Relaxed surfaces of ZnIn2Se4 (I-4)

Miller indices refer to the conventional cell with roughly a = 5.7 Å, c = 11.4 Å. A slab's termination, or an adsorbate's site, needn't be the most stable one. Unless it was free, the lattice is the bulk crystal's, which may come from another functional.

A (100) slab (8 In, 16 Se and 4 Zn atoms), relaxed in r2SCAN+rVV10:
28
Lattice="5.7042 0 0 0 11.529 0 0 0 26.1437" pbc="T T F"
Se 1.548 7.039 7.125
Se 4.343 10.227 7.075
In 0.023 8.537 8.412
Zn 2.519 6.207 9.053
In 3.203 11.045 9.118
Se 1.374 4.265 9.996
Se 4.451 1.544 10.127
Se 4.19 7.384 10.279
Se 1.316 9.949 10.37
In 5.681 5.76 11.623
Zn 0.019 0.059 11.657
In 2.831 2.897 11.666
Se 4.207 10.042 12.872
Se 1.621 7.284 12.968
Se 1.231 1.519 13.176
Se 4.349 4.277 13.272
Zn 2.833 5.824 14.486
In 0.021 8.662 14.477
In 2.875 11.525 14.521
Se 1.536 4.185 15.773
Se 4.366 1.62 15.864
Se 4.105 7.308 16.017
Se 1.478 10.029 16.148
In 5.353 5.281 17.026
Zn 0.333 0.442 17.091
In 2.829 2.773 17.732
Se 1.304 1.274 19.019
Se 4.213 4.462 19.068

A (102) slab (12 In, 24 Se and 6 Zn atoms), relaxed in r2SCAN+rVV10 with the first 14 atoms held:
42
Lattice="5.7042 0 0 0 16.2194 0 0 0 24.7766" pbc="T T F"
Se 4.202 6.254 11.225
In 0 0.085 11.418
In 0 4.14 11.418
Zn 0 8.195 11.418
Se 4.476 10.329 11.416
Se 4.08 2.112 11.525
Se 4.355 14.085 11.506
Se 1.35 12.357 13.252
Se 1.624 0.214 13.443
In 2.852 6.189 13.445
In 2.852 10.244 13.445
Zn 2.852 14.299 13.445
Se 1.502 3.969 13.533
Se 1.228 8.216 13.552
Se 4.673 6.112 6.392
Se 4.223 14.152 7.124
Se 4.012 2.022 7.218
Se 4.244 10.232 7.217
In 5.356 4.016 7.692
In 5.447 8.029 7.746
Zn 5.387 12.338 7.923
Se 1.303 0.168 9.176
Zn 2.898 2.033 9.327
In 2.946 14.372 9.286
Se 1.587 4.247 9.378
In 2.808 10.254 9.424
Se 1.579 7.941 9.509
Se 1.286 12.283 9.665
Se 4.347 2.208 15.167
Zn 5.682 4.214 15.465
Se 4.508 6.359 15.457
Se 4.338 10.019 15.541
In 0.046 16.142 15.503
In 0.053 12.271 15.571
Se 4.021 14.257 15.622
In 2.517 2.121 16.89
Zn 2.514 10.31 17.13
In 2.592 6.48 17.16
Se 1.27 4.277 17.598
Se 1.446 12.312 17.649
Se 1.343 0.109 17.719
Se 1.66 8.411 18.298

A (100) slab (12 In, 24 Se and 6 Zn atoms), relaxed in r2SCAN+rVV10 with the first 18 atoms held:
42
Lattice="5.7042 0 0 0 11.529 0 0 0 31.8479" pbc="T T F"
Se 4.202 10.013 12.874
Se 1.624 7.28 12.995
Se 1.228 1.516 13.148
Se 4.355 4.249 13.27
In 2.852 0 14.498
Zn 2.852 5.764 14.498
In 0 8.647 14.498
Se 1.35 4.249 15.726
Se 4.476 1.516 15.847
Se 4.08 7.28 16
Se 1.502 10.013 16.122
Zn 0 0 17.35
In 2.852 2.882 17.35
In 0 5.764 17.35
Se 4.202 10.013 18.578
Se 1.624 7.28 18.7
Se 1.228 1.516 18.852
Se 4.355 4.249 18.974
Se 1.543 7.012 7.118
Se 4.34 10.205 7.074
In 0.02 8.513 8.406
Zn 2.519 6.193 9.047
In 3.197 11.018 9.118
Se 1.361 4.261 9.996
Se 4.45 1.518 10.115
Se 4.19 7.365 10.28
Se 1.31 9.922 10.369
In 2.84 2.895 11.641
In 5.692 5.764 11.643
Zn 0.012 0.03 11.652
In 2.865 0 20.205
Zn 2.84 5.795 20.196
In 0.012 8.66 20.207
Se 1.542 4.158 21.479
Se 4.366 1.601 21.568
Se 4.106 7.282 21.733
Se 1.491 10.025 21.852
In 5.359 5.253 22.73
Zn 0.333 0.428 22.8
In 2.832 2.749 23.442
Se 1.309 1.247 24.73
Se 4.217 4.44 24.774
